Relaxed structures from a DFT study of these cases:
- F on Ir's site in Ir (Fm-3m)
- interstitial F in Ir (Fm-3m)

They can include metastable forms and reference structures, such as a clean host or a free molecule. Learned potentials proposed many of the starting structures, and made any amorphous part.

A periodic cell (1 F and 216 Ir atoms), relaxed in r2SCAN:
217
Lattice="0 11.5368 11.5368 11.5368 0 11.5368 11.5368 11.5368 0" pbc="T T T"
Ir 0.005 0.005 0.005
Ir 1.93 1.93 0.006
Ir 3.838 3.838 0.006
Ir 5.763 5.763 0.005
Ir 1.93 0.006 1.93
Ir 0.006 1.93 1.93
Ir 5.762 3.838 1.93
Ir 3.838 5.762 1.93
Ir 9.614 7.692 1.922
Ir 7.692 9.614 1.922
F 2.884 2.884 2.884
Ir 3.838 0.006 3.838
Ir 5.762 1.93 3.838
Ir 0.006 3.838 3.838
Ir 1.93 5.762 3.838
Ir 5.828 5.828 3.849
Ir 7.699 7.699 3.848
Ir 9.606 9.606 3.848
Ir 11.478 11.478 3.849
Ir 4.044 4.044 4.044
Ir 13.261 13.261 4.044
Ir 5.763 0.005 5.763
Ir 3.838 1.93 5.762
Ir 1.93 3.838 5.762
Ir 5.828 3.849 5.828
Ir 0.005 5.763 5.763
Ir 3.849 5.828 5.828
Ir 7.704 5.774 5.774
Ir 5.774 7.704 5.774
Ir 9.615 7.69 5.768
Ir 7.69 9.615 5.768
Ir 11.531 9.602 5.774
Ir 9.602 11.531 5.774
Ir 13.457 11.478 5.828
Ir 11.478 13.457 5.828
Ir 9.614 1.922 7.692
Ir 7.699 3.848 7.699
Ir 5.774 5.774 7.704
Ir 9.615 5.768 7.69
Ir 3.848 7.699 7.699
Ir 7.694 7.694 7.694
Ir 11.537 7.69 7.69
Ir 15.383 7.692 7.692
Ir 1.922 9.614 7.692
Ir 5.768 9.615 7.69
Ir 9.611 9.611 7.694
Ir 13.457 9.606 7.699
Ir 7.69 11.537 7.69
Ir 11.531 11.531 7.704
Ir 15.384 11.532 7.699
Ir 9.606 13.457 7.699
Ir 13.462 13.462 7.7
Ir 17.31 13.458 7.699
Ir 7.692 15.383 7.692
Ir 11.532 15.384 7.699
Ir 15.38 15.38 7.7
Ir 13.458 17.31 7.699
Ir 7.692 1.922 9.614
Ir 9.606 3.848 9.606
Ir 7.69 5.768 9.615
Ir 11.531 5.774 9.602
Ir 1.922 7.692 9.614
Ir 5.768 7.69 9.615
Ir 9.611 7.694 9.611
Ir 13.457 7.699 9.606
Ir 3.848 9.606 9.606
Ir 7.694 9.611 9.611
Ir 11.537 9.615 9.615
Ir 15.383 9.614 9.614
Ir 19.227 9.615 9.615
Ir 5.774 11.531 9.602
Ir 9.615 11.537 9.615
Ir 13.459 11.538 9.618
Ir 17.305 11.537 9.611
Ir 7.699 13.457 9.606
Ir 11.538 13.459 9.618
Ir 15.384 13.458 9.619
Ir 9.614 15.383 9.614
Ir 13.458 15.384 9.619
Ir 17.304 15.383 9.618
Ir 11.537 17.305 9.611
Ir 15.383 17.304 9.618
Ir 9.615 19.227 9.615
Ir 11.478 3.849 11.478
Ir 9.602 5.774 11.531
Ir 13.457 5.828 11.478
Ir 7.69 7.69 11.537
Ir 11.531 7.704 11.531
Ir 15.384 7.699 11.532
Ir 5.774 9.602 11.531
Ir 9.615 9.615 11.537
Ir 13.459 9.618 11.538
Ir 17.305 9.611 11.537
Ir 3.849 11.478 11.478
Ir 7.704 11.531 11.531
Ir 11.538 11.538 11.538
Ir 15.383 11.537 11.537
Ir 19.231 11.537 11.537
Ir 5.828 13.457 11.478
Ir 9.618 13.459 11.538
Ir 13.46 13.46 11.538
Ir 17.305 13.459 11.537
Ir 21.143 13.458 11.532
Ir 7.699 15.384 11.532
Ir 11.537 15.383 11.537
Ir 15.382 15.382 11.538
Ir 19.224 15.383 11.538
Ir 9.611 17.305 11.537
Ir 13.459 17.305 11.537
Ir 17.304 17.304 11.538
Ir 11.537 19.231 11.537
Ir 15.383 19.224 11.538
Ir 13.458 21.143 11.532
Ir 13.261 4.044 13.261
Ir 4.044 13.261 13.261
Ir 11.478 5.828 13.457
Ir 9.606 7.699 13.457
Ir 13.462 7.7 13.462
Ir 17.31 7.699 13.458
Ir 7.699 9.606 13.457
Ir 11.538 9.618 13.459
Ir 15.384 9.619 13.458
Ir 5.828 11.478 13.457
Ir 9.618 11.538 13.459
Ir 13.46 11.538 13.46
Ir 17.305 11.537 13.459
Ir 21.143 11.532 13.458
Ir 7.7 13.462 13.462
Ir 11.538 13.46 13.46
Ir 15.382 13.46 13.46
Ir 19.223 13.458 13.458
Ir 9.619 15.384 13.458
Ir 13.46 15.382 13.46
Ir 17.304 15.382 13.46
Ir 21.142 15.38 13.462
Ir 7.699 17.31 13.458
Ir 11.537 17.305 13.459
Ir 15.382 17.304 13.46
Ir 19.224 17.304 13.459
Ir 13.458 19.223 13.458
Ir 17.304 19.224 13.459
Ir 11.532 21.143 13.458
Ir 15.38 21.142 13.462
Ir 7.692 7.692 15.383
Ir 11.532 7.699 15.384
Ir 15.38 7.7 15.38
Ir 9.614 9.614 15.383
Ir 13.458 9.619 15.384
Ir 17.304 9.618 15.383
Ir 7.699 11.532 15.384
Ir 11.537 11.537 15.383
Ir 15.382 11.538 15.382
Ir 19.224 11.538 15.383
Ir 9.619 13.458 15.384
Ir 13.46 13.46 15.382
Ir 17.304 13.46 15.382
Ir 21.142 13.462 15.38
Ir 7.7 15.38 15.38
Ir 11.538 15.382 15.382
Ir 15.382 15.382 15.382
Ir 19.223 15.384 15.384
Ir 9.618 17.304 15.383
Ir 13.46 17.304 15.382
Ir 17.305 17.305 15.383
Ir 21.143 17.31 15.384
Ir 11.538 19.224 15.383
Ir 15.384 19.223 15.384
Ir 13.462 21.142 15.38
Ir 17.31 21.143 15.384
Ir 13.458 7.699 17.31
Ir 11.537 9.611 17.305
Ir 15.383 9.618 17.304
Ir 9.611 11.537 17.305
Ir 13.459 11.537 17.305
Ir 17.304 11.538 17.304
Ir 7.699 13.458 17.31
Ir 11.537 13.459 17.305
Ir 15.382 13.46 17.304
Ir 19.224 13.459 17.304
Ir 9.618 15.383 17.304
Ir 13.46 15.382 17.304
Ir 17.305 15.383 17.305
Ir 21.143 15.384 17.31
Ir 11.538 17.304 17.304
Ir 15.383 17.305 17.305
Ir 19.231 17.305 17.305
Ir 13.459 19.224 17.304
Ir 17.305 19.231 17.305
Ir 21.151 19.228 17.308
Ir 15.384 21.143 17.31
Ir 19.228 21.151 17.308
Ir 9.615 9.615 19.227
Ir 11.537 11.537 19.231
Ir 15.383 11.538 19.224
Ir 13.458 13.458 19.223
Ir 17.304 13.459 19.224
Ir 11.538 15.383 19.224
Ir 15.384 15.384 19.223
Ir 13.459 17.304 19.224
Ir 17.305 17.305 19.231
Ir 21.151 17.308 19.228
Ir 19.227 19.227 19.227
Ir 23.071 19.228 19.228
Ir 17.308 21.151 19.228
Ir 19.228 23.071 19.228
Ir 13.458 11.532 21.143
Ir 11.532 13.458 21.143
Ir 15.38 13.462 21.142
Ir 13.462 15.38 21.142
Ir 17.31 15.384 21.143
Ir 15.384 17.31 21.143
Ir 19.228 17.308 21.151
Ir 17.308 19.228 21.151
Ir 23.071 21.151 21.151
Ir 21.151 23.071 21.151
Ir 19.228 19.228 23.071
Ir 21.151 21.151 23.071

A periodic cell (1 F and 215 Ir atoms), relaxed in r2SCAN:
216
Lattice="0 11.5368 11.5368 11.5368 0 11.5368 11.5368 11.5368 0" pbc="T T T"
Ir 3.83 3.83 -0.001
Ir 5.771 5.771 0
Ir 7.699 7.699 0.002
Ir 9.637 9.637 0.004
F 0.315 0.315 0.315
Ir 3.848 1.925 1.925
Ir 1.925 3.848 1.925
Ir 7.69 5.767 1.923
Ir 5.767 7.69 1.923
Ir 9.614 7.693 1.924
Ir 7.693 9.614 1.924
Ir 3.83 -0.001 3.83
Ir 1.925 1.925 3.848
Ir -0.001 3.83 3.83
Ir 3.846 3.846 3.846
Ir 7.688 3.844 3.844
Ir 5.768 5.768 3.845
Ir 9.612 5.765 3.847
Ir 3.844 7.688 3.844
Ir 7.692 7.692 3.843
Ir 11.537 7.69 3.846
Ir 5.765 9.612 3.847
Ir 9.612 9.612 3.846
Ir 7.69 11.537 3.846
Ir 11.533 11.533 3.818
Ir 13.46 9.605 3.854
Ir 9.605 13.46 3.854
Ir 5.771 0 5.771
Ir 7.69 1.923 5.767
Ir 5.768 3.845 5.768
Ir 9.612 3.847 5.765
Ir 0 5.771 5.771
Ir 3.845 5.768 5.768
Ir 7.689 5.767 5.767
Ir 11.537 5.768 5.768
Ir 1.923 7.69 5.767
Ir 5.767 7.689 5.767
Ir 9.611 7.688 5.77
Ir 13.462 7.691 5.769
Ir 3.847 9.612 5.765
Ir 7.688 9.611 5.77
Ir 11.535 9.613 5.769
Ir 15.387 9.614 5.773
Ir 5.768 11.537 5.768
Ir 9.613 11.535 5.769
Ir 13.456 11.536 5.769
Ir 7.691 13.462 5.769
Ir 11.536 13.456 5.769
Ir 15.383 13.457 5.769
Ir 9.614 15.387 5.773
Ir 13.457 15.383 5.769
Ir 7.699 0.002 7.699
Ir 5.767 1.923 7.69
Ir 9.614 1.924 7.693
Ir 3.844 3.844 7.688
Ir 7.692 3.843 7.692
Ir 11.537 3.846 7.69
Ir 1.923 5.767 7.69
Ir 5.767 5.767 7.689
Ir 9.611 5.77 7.688
Ir 13.462 5.769 7.691
Ir 0.002 7.699 7.699
Ir 3.843 7.692 7.692
Ir 7.69 7.69 7.69
Ir 11.536 7.692 7.692
Ir 15.382 7.691 7.691
Ir 1.924 9.614 7.693
Ir 5.77 9.611 7.688
Ir 9.614 9.614 7.691
Ir 13.459 9.615 7.692
Ir 17.306 9.614 7.691
Ir 3.846 11.537 7.69
Ir 7.692 11.536 7.692
Ir 11.536 11.536 7.691
Ir 15.381 11.537 7.693
Ir 5.769 13.462 7.691
Ir 9.615 13.459 7.692
Ir 13.458 13.458 7.691
Ir 7.691 15.382 7.691
Ir 11.537 15.381 7.693
Ir 9.614 17.306 7.691
Ir 9.637 0.004 9.637
Ir 7.693 1.924 9.614
Ir 5.765 3.847 9.612
Ir 9.612 3.846 9.612
Ir 13.46 3.854 9.605
Ir 3.847 5.765 9.612
Ir 7.688 5.77 9.611
Ir 11.535 5.769 9.613
Ir 15.387 5.773 9.614
Ir 1.924 7.693 9.614
Ir 5.77 7.688 9.611
Ir 9.614 7.691 9.614
Ir 13.459 7.692 9.615
Ir 17.306 7.691 9.614
Ir 0.004 9.637 9.637
Ir 3.846 9.612 9.612
Ir 7.691 9.614 9.614
Ir 11.536 9.614 9.614
Ir 15.384 9.615 9.615
Ir 19.235 9.616 9.616
Ir 5.769 11.535 9.613
Ir 9.614 11.536 9.614
Ir 13.46 11.536 9.614
Ir 17.309 11.537 9.614
Ir 3.854 13.46 9.605
Ir 7.692 13.459 9.615
Ir 11.536 13.46 9.614
Ir 15.383 13.458 9.615
Ir 5.773 15.387 9.614
Ir 9.615 15.384 9.615
Ir 13.458 15.383 9.615
Ir 7.691 17.306 9.614
Ir 11.537 17.309 9.614
Ir 9.616 19.235 9.616
Ir 7.69 3.846 11.537
Ir 11.533 3.818 11.533
Ir 5.768 5.768 11.537
Ir 9.613 5.769 11.535
Ir 13.456 5.769 11.536
Ir 3.846 7.69 11.537
Ir 7.692 7.692 11.536
Ir 11.536 7.691 11.536
Ir 15.381 7.693 11.537
Ir 5.769 9.613 11.535
Ir 9.614 9.614 11.536
Ir 13.46 9.614 11.536
Ir 17.309 9.614 11.537
Ir 3.818 11.533 11.533
Ir 7.691 11.536 11.536
Ir 11.537 11.537 11.537
Ir 15.384 11.537 11.537
Ir 19.257 11.536 11.536
Ir 5.769 13.456 11.536
Ir 9.614 13.46 11.536
Ir 13.459 13.459 11.536
Ir 17.306 13.459 11.537
Ir 21.135 13.464 11.532
Ir 7.693 15.381 11.537
Ir 11.537 15.384 11.537
Ir 15.38 15.38 11.537
Ir 9.614 17.309 11.537
Ir 13.459 17.306 11.537
Ir 11.536 19.257 11.536
Ir 13.464 21.135 11.532
Ir 9.605 3.854 13.46
Ir 7.691 5.769 13.462
Ir 11.536 5.769 13.456
Ir 15.383 5.769 13.457
Ir 5.769 7.691 13.462
Ir 9.615 7.692 13.459
Ir 13.458 7.691 13.458
Ir 3.854 9.605 13.46
Ir 7.692 9.615 13.459
Ir 11.536 9.614 13.46
Ir 15.383 9.615 13.458
Ir 5.769 11.536 13.456
Ir 9.614 11.536 13.46
Ir 13.459 11.536 13.459
Ir 17.306 11.537 13.459
Ir 21.135 11.532 13.464
Ir 7.691 13.458 13.458
Ir 11.536 13.459 13.459
Ir 15.383 13.459 13.459
Ir 19.227 13.462 13.462
Ir 23.044 13.495 13.495
Ir 5.769 15.383 13.457
Ir 9.615 15.383 13.458
Ir 13.459 15.383 13.459
Ir 17.303 15.383 13.461
Ir 11.537 17.306 13.459
Ir 15.383 17.303 13.461
Ir 13.462 19.227 13.462
Ir 11.532 21.135 13.464
Ir 13.495 23.044 13.495
Ir 9.614 5.773 15.387
Ir 13.457 5.769 15.383
Ir 7.691 7.691 15.382
Ir 11.537 7.693 15.381
Ir 5.773 9.614 15.387
Ir 9.615 9.615 15.384
Ir 13.458 9.615 15.383
Ir 7.693 11.537 15.381
Ir 11.537 11.537 15.384
Ir 15.38 11.537 15.38
Ir 5.769 13.457 15.383
Ir 9.615 13.458 15.383
Ir 13.459 13.459 15.383
Ir 17.303 13.461 15.383
Ir 11.537 15.38 15.38
Ir 15.383 15.383 15.383
Ir 19.227 15.384 15.384
Ir 13.461 17.303 15.383
Ir 17.305 17.305 15.384
Ir 15.384 19.227 15.384
Ir 9.614 7.691 17.306
Ir 7.691 9.614 17.306
Ir 11.537 9.614 17.309
Ir 9.614 11.537 17.309
Ir 13.459 11.537 17.306
Ir 11.537 13.459 17.306
Ir 15.383 13.461 17.303
Ir 13.461 15.383 17.303
Ir 17.305 15.384 17.305
Ir 15.384 17.305 17.305
Ir 19.228 17.307 17.307
Ir 17.307 19.228 17.307
Ir 9.616 9.616 19.235
Ir 13.462 13.462 19.227
Ir 15.384 15.384 19.227
Ir 17.307 17.307 19.228
Ir 19.233 19.233 19.233
Ir 11.536 11.536 19.257
Ir 13.464 11.532 21.135
Ir 11.532 13.464 21.135
Ir 13.495 13.495 23.044
